Relaxed structures from a DFT study of Cl on O's site in amorphous In-Ga-Zn oxide (In:Ga:Zn = 1:4:1)

They can include metastable forms and reference structures, such as a clean host or a free molecule. Learned potentials proposed many of the starting structures, and made any amorphous part.

A periodic cell (ClGa48In12O101Zn12, charge -1), relaxed in HSE06:
174
Lattice="13.0809 0 0 0 13.0809 0 0 0 13.0809" pbc="T T T"
O 4.378 8.427 0.068
Ga 1.341 11.045 0.215
O 2.138 12.703 0.41
O 8.988 1.875 0.616
O 9.331 8.45 0.624
O 1.451 7.188 0.745
O 3.442 3.662 1.022
Ga 4.971 4.673 1.033
O 0.126 1.792 1.149
O 4.645 11.275 1.105
O 9.284 5.152 1.295
O 7.904 12.732 1.281
O 12.495 5.816 1.449
O 11.884 8.45 1.361
Zn 6.55 11.327 1.39
In 6.742 1.667 1.536
O 6.465 3.803 1.45
Ga 11.345 12.121 1.55
Ga 4.946 7.952 1.7
O 1.891 10.025 1.698
O 0.051 11.867 1.687
O 6.76 8.187 1.765
Ga 1.248 0.415 1.859
Ga 10.959 5.059 2.043
O 4.554 6.162 2.118
Ga 10.277 9.009 2.135
Ga 0.313 7.437 2.189
Ga 9.766 1.946 2.3
Ga 3.528 10.608 2.391
O 10.417 10.786 2.418
O 10.54 0.351 2.537
O 2.867 1.248 2.526
O 11.079 3.234 2.487
Ga 2.679 3.057 2.562
Zn 7.885 4.437 2.553
O 0.996 3.754 2.814
Zn 8.964 12.043 2.84
Ga 12.735 2.553 2.973
O 8.21 2.477 3.079
O 4.298 9.01 3.105
Zn 0.498 10.407 3.097
O 5.8 0.949 3.256
Ga 7.421 8.824 3.33
O 7.194 10.67 3.257
O 0.281 0.908 3.492
O 1.768 6.556 3.505
O 9.205 8.448 3.507
Ga 3.442 5.846 3.566
O 3.189 11.835 3.644
O 10.865 5.869 3.716
O 0.156 8.523 3.696
Ga 4.111 0.318 3.781
O 7.522 5.893 3.764
O 3.256 4.064 4.029
Zn 9.21 6.717 4.385
Zn 7.06 1.853 4.593
Zn 1.174 4.601 4.576
O 8.584 12.521 4.645
O 13.013 11.334 4.733
O 5.903 3.523 4.765
Ga 6.337 5.286 4.939
Ga 12.88 0.078 5.031
O 12.505 3.497 4.954
O 4.586 6.348 5.004
O 6.614 8.425 4.979
Ga 7.114 11.461 4.967
Ga 1.105 7.628 5.05
Ga 11.275 4.82 5.161
In 4.535 8.714 5.179
O 3.821 1.205 5.384
O 5.523 12.159 5.356
O 11.232 0.839 5.532
Cl 9.178 4.129 5.531
O 2.605 8.472 5.736
Ga 4.535 2.829 5.776
Ga 9.48 0.46 5.887
O 1.037 5.972 5.934
O 8.037 1.528 6.242
O 9.017 7.33 6.263
Ga 0.249 10.455 6.298
O 0.751 0.816 6.43
O 7.802 10.413 6.426
Ga 7.665 8.565 6.536
O 11.579 5.947 6.593
O 0.224 8.643 6.677
Ga 5.09 0.132 6.788
O 3.581 4.065 6.828
O 6.21 5.422 6.778
Ga 4.364 5.718 6.801
In 12.17 2.344 6.934
O 1.726 11.268 6.996
O 4.771 9.675 7.058
O 5.46 1.924 7.197
O 11.978 10.825 7.507
O 9.605 12.559 7.479
Ga 0.151 5.661 7.585
Ga 10.263 6.784 7.551
Zn 2.089 8.241 7.649
Ga 3.401 10.753 7.665
Ga 1.82 13.05 7.725
O 0.465 3.847 7.784
O 3.714 12.549 7.799
Ga 8.09 11.581 7.854
Ga 7.107 1.633 8.028
O 3.953 6.94 8.031
O 6.748 12.807 7.957
O 7.02 7.883 8.126
Ga 9.947 3.487 8.151
In 7.457 5.791 8.343
Ga 11.243 12.257 8.277
O 12.055 0.81 8.391
In 2.357 3.391 8.373
Zn 12.13 9.086 8.352
O 8.15 3.108 8.526
O 9.476 5.43 8.523
O 1.512 6.616 8.621
O 10.369 8.308 8.574
O 2.039 1.47 8.849
In 5.157 8.585 8.906
O 2.808 9.587 8.99
O 12.198 6.208 9.168
O 8.583 10.57 9.284
Ga 3.15 6.318 9.75
O 1.524 12.194 9.74
O 0.283 9.015 9.834
O 10.779 3.31 9.877
O 3.131 4.462 9.937
O 6.456 1.709 9.978
O 6.602 5.154 10.046
Ga 9.429 9.03 9.963
O 11.106 12.183 10.105
Ga 0.446 7.193 10.164
In 11.426 1.284 10.255
O 5.46 10.055 10.271
Ga 1.506 10.394 10.326
Zn 7.324 3.356 10.357
O 4.664 7.217 10.465
Ga 1.729 0.781 10.561
In 11.165 5.147 10.654
In 7.283 10.68 10.922
O 2.015 6.87 11.148
O 8.062 8.664 11.099
O 10.769 9.473 11.201
Ga 6.075 0.54 11.317
O 0.132 1.526 11.268
O 9.792 1.233 11.449
Ga 5.801 6.13 11.359
Ga 11.45 11.163 11.542
O 4.731 12.376 11.491
O 7.662 12.606 11.548
O 2.914 1.672 11.633
O 9.895 6.391 11.696
O 12.52 6.607 11.741
O 8.454 3.976 11.82
In 3.124 3.676 11.938
O 2.478 10.066 11.931
O 0.115 10.904 11.93
In 4.593 10.384 12.203
Ga 9.774 2.835 12.302
O 4.732 4.993 12.319
O 1.099 4.176 12.414
O 11.423 3.654 12.509
In 11.043 7.925 12.575
Zn 2.597 8.093 12.554
Ga 13.045 2.718 12.682
Ga 8.596 5.574 12.7
O 7.069 6.62 12.651
Ga 8.969 0.069 12.759
Zn 3.843 0.365 12.921
O 5.606 1.357 12.947
O 6.786 10.112 12.908
O 10.556 12.072 12.939
Ga 0.562 5.814 13.016
Ga 7.615 8.444 13.021

A periodic cell (Ga48In12O102Zn12), relaxed in r2SCAN:
174
Lattice="13.0809 0 0 0 13.0809 0 0 0 13.0809" pbc="T T T"
Ga 7.635 8.497 0.019
O 4.48 8.31 0.064
Ga 1.344 10.97 0.158
O 2.137 12.638 0.36
O 9.031 1.889 0.581
O 9.37 8.446 0.646
O 1.518 7.14 0.781
O 0.165 1.792 1.013
O 3.419 3.577 1.067
Ga 4.91 4.655 1.121
O 4.644 11.224 1.134
O 9.309 5.118 1.255
O 7.901 12.802 1.26
In 6.732 1.688 1.435
O 6.476 3.81 1.39
O 11.93 8.492 1.384
Zn 6.529 11.43 1.393
O 12.51 5.779 1.504
Ga 11.317 12.129 1.533
O 0.022 11.813 1.627
O 1.872 9.973 1.661
Ga 1.257 0.334 1.796
Ga 4.981 7.915 1.763
O 6.791 8.278 1.852
Ga 10.939 5.089 2.124
Ga 10.317 9.056 2.134
O 4.584 6.142 2.203
Ga 0.343 7.408 2.176
Ga 9.793 1.967 2.282
O 11.151 3.222 2.401
Ga 3.493 10.559 2.394
O 10.343 10.845 2.415
O 2.858 1.143 2.512
Zn 7.852 4.456 2.518
O 10.51 0.346 2.572
Ga 12.795 2.472 2.75
Ga 2.805 2.953 2.677
Zn 8.927 12.164 2.917
Zn 0.486 10.341 3.048
O 5.749 0.794 3.065
O 8.246 2.474 3.062
O 1.108 3.574 3.105
O 4.262 8.988 3.102
O 7.36 10.852 3.332
O 0.222 0.822 3.38
Ga 7.474 8.974 3.376
O 9.248 8.515 3.52
O 1.779 6.373 3.582
Ga 3.518 5.736 3.689
O 0.214 8.459 3.693
O 3.117 11.761 3.669
Ga 4.092 0.215 3.766
O 10.776 5.716 3.858
O 3.767 3.892 3.959
O 7.828 5.554 4.033
Zn 7.093 1.46 4.341
Zn 9.231 6.822 4.384
Zn 0.84 4.725 4.586
O 12.966 11.226 4.696
O 8.342 13.025 4.833
O 6.617 8.516 4.949
Ga 12.862 13.048 4.926
O 6.416 3.124 5.043
O 4.366 6.533 5.098
Ga 1.145 7.593 5.071
Ga 7.121 11.523 5.072
O 12.309 3.537 5.179
In 4.491 8.657 5.17
O 3.907 1.212 5.332
O 5.491 12.192 5.315
Ga 10.937 4.721 5.396
O 11.312 0.877 5.497
Ga 7.493 4.536 5.489
Ga 4.673 2.85 5.629
O 2.522 8.606 5.783
O 0.963 5.981 5.995
Ga 9.623 0.559 6.123
O 9.281 4.199 6.143
O 9.024 7.426 6.247
O 0.878 0.635 6.297
Ga 0.353 10.387 6.268
O 7.819 10.439 6.423
Ga 7.594 8.57 6.54
O 3.763 4.063 6.74
O 6.461 5.453 6.72
Ga 4.616 5.706 6.699
O 0.165 8.594 6.692
Ga 5.087 0.166 6.766
In 12.673 2.224 6.805
O 11.475 5.864 6.754
O 1.87 11.224 6.845
O 4.862 9.628 7.03
O 8.825 1.751 7.293
O 5.468 1.901 7.252
O 9.792 12.21 7.279
Ga 0.139 5.619 7.636
Ga 10.155 6.835 7.577
Ga 3.487 10.697 7.581
Zn 2.011 8.248 7.677
O 12.297 10.864 7.657
Ga 1.914 12.932 7.704
O 0.607 3.804 7.772
O 3.799 12.497 7.829
Ga 9.305 3.513 7.944
Ga 8.17 11.569 7.873
O 6.867 12.848 7.868
O 4.195 6.751 8.112
O 11.929 0.923 8.215
Ga 7.033 1.683 8.235
O 7.028 7.964 8.188
Ga 11.359 12.247 8.25
In 2.58 3.361 8.296
Zn 12.173 9.065 8.378
O 7.577 3.555 8.575
In 7.263 5.87 8.582
O 1.593 6.603 8.632
O 10.424 8.316 8.635
O 2.01 1.455 8.715
O 9.339 5.601 8.692
In 5.104 8.584 8.934
O 2.855 9.574 8.946
O 10.686 3.327 9.177
O 12.296 6.091 9.246
O 8.626 10.592 9.327
O 1.537 12.175 9.633
Ga 3.192 6.248 9.732
O 0.36 8.94 9.834
O 3.229 4.388 9.94
Ga 9.446 9.032 10.001
In 11.284 1.451 10.081
O 6.456 1.731 10.069
O 11.121 12.316 10.058
Ga 0.478 7.117 10.23
In 10.838 5.109 10.346
O 6.406 5.336 10.32
O 5.46 10.072 10.29
Ga 1.535 10.364 10.29
Ga 1.672 0.792 10.448
Zn 6.99 3.508 10.519
O 4.492 7.368 10.581
In 7.294 10.659 10.938
O 0.049 1.523 11.082
O 8.076 8.657 11.145
O 2.011 6.656 11.217
O 10.777 9.566 11.213
Ga 6.04 0.496 11.345
O 9.646 1.326 11.293
Ga 11.483 11.261 11.479
O 4.687 12.359 11.516
O 7.64 12.607 11.547
O 2.812 1.676 11.585
Ga 5.624 6.375 11.607
O 8.454 4.074 11.718
O 9.893 6.425 11.653
O 12.531 6.713 11.798
O 0.158 10.955 11.825
O 2.492 9.973 11.912
In 3.09 3.692 11.972
O 11.384 3.571 12.061
In 4.599 10.342 12.23
Ga 9.687 2.872 12.263
O 1.062 4.158 12.432
O 4.593 5.112 12.449
Ga 13.02 2.699 12.503
Zn 2.687 7.964 12.515
In 11.069 7.966 12.556
Ga 8.977 0.107 12.691
Ga 8.588 5.65 12.681
O 7.051 6.688 12.794
Zn 3.767 0.407 12.864
O 5.524 1.432 12.88
O 10.586 12.178 12.889
Ga 0.571 5.837 12.976
O 6.812 10.16 12.952
